Relaxed point defects in TiVC (I-42d)

Each is one defect in a periodic cell, named by the atoms that it adds and removes. Nearby atoms may have rearranged, and its site needn't be the most stable one. Unless it was free, the lattice is the bulk crystal's, which may come from another functional.

One interstitial Co atom (C24CoTi24V24), relaxed in r2SCAN with the lattice free:
73
Lattice="6.8928 -6.8938 -0.0057 6.947 6.948 -0.0412 3.4423 3.4504 9.0713" pbc="T T T"
V 3.863 -1.725 0.709
Ti 6.639 -1.717 0.719
C 8.74 -1.682 0.71
V 10.759 -1.66 0.74
V 3.104 1.738 0.709
C 5.12 1.74 0.72
Ti 7.21 1.778 0.704
V 9.994 1.779 0.696
C 12.021 1.794 0.672
Ti 6.672 5.227 0.698
C 8.793 5.215 0.665
Ti 7.187 -5.201 0.761
Ti 8.677 -3.113 2.227
C 5.202 -1.626 2.241
V 1.994 -0.319 2.153
V 8.653 -0.333 2.228
V 5.177 0.396 2.236
V 11.899 0.475 2.172
C 1.778 1.703 2.24
C 8.627 1.695 2.226
Ti 5.135 3.188 2.222
Ti 12.088 3.227 2.197
Ti 8.688 3.799 2.206
C 5.32 5.317 2.309
Co 6.947 6.453 2.948
Ti 10.662 -1.678 3.735
V 7.279 1.798 3.749
Ti 10.063 1.755 3.744
C 12.154 1.809 3.719
V 14.214 1.866 3.688
C 8.553 5.24 3.689
Ti 10.675 5.237 3.71
V 6.529 -1.75 3.759
C 8.554 -1.696 3.751
Ti 3.163 1.728 3.777
C 5.254 1.738 3.756
V 6.527 4.667 4.017
Ti 12.182 0.294 5.2
C 15.541 1.849 5.224
V 12.055 3.115 5.247
V 8.719 3.858 5.244
C 12.105 5.139 5.225
Ti 8.53 6.637 5.201
V 8.67 -3.067 5.264
Ti 8.593 -0.267 5.262
Ti 5.211 0.283 5.258
C 8.639 1.836 5.255
V 4.981 3.042 5.32
C 5.124 5.07 5.342
C 12.016 1.73 6.74
Ti 14.111 1.792 6.747
Ti 13.539 5.19 6.739
V 10.745 5.268 6.744
V 10.004 8.599 6.742
C 8.688 -1.712 6.774
V 10.704 -1.654 6.811
C 5.081 1.689 6.801
V 10.001 1.689 6.761
Ti 7.191 1.79 6.757
Ti 6.622 5.143 6.812
C 8.729 5.216 6.758
Ti 15.559 3.788 8.245
V 12.162 7.303 8.249
C 12.053 -1.618 8.305
V 8.575 -0.355 8.285
V 12.121 0.402 8.279
C 8.646 1.665 8.266
Ti 5.158 3.16 8.287
Ti 12.081 3.191 8.257
Ti 8.672 3.763 8.27
C 12.09 5.287 8.254
V 8.613 6.565 8.279
C 8.651 8.579 8.273
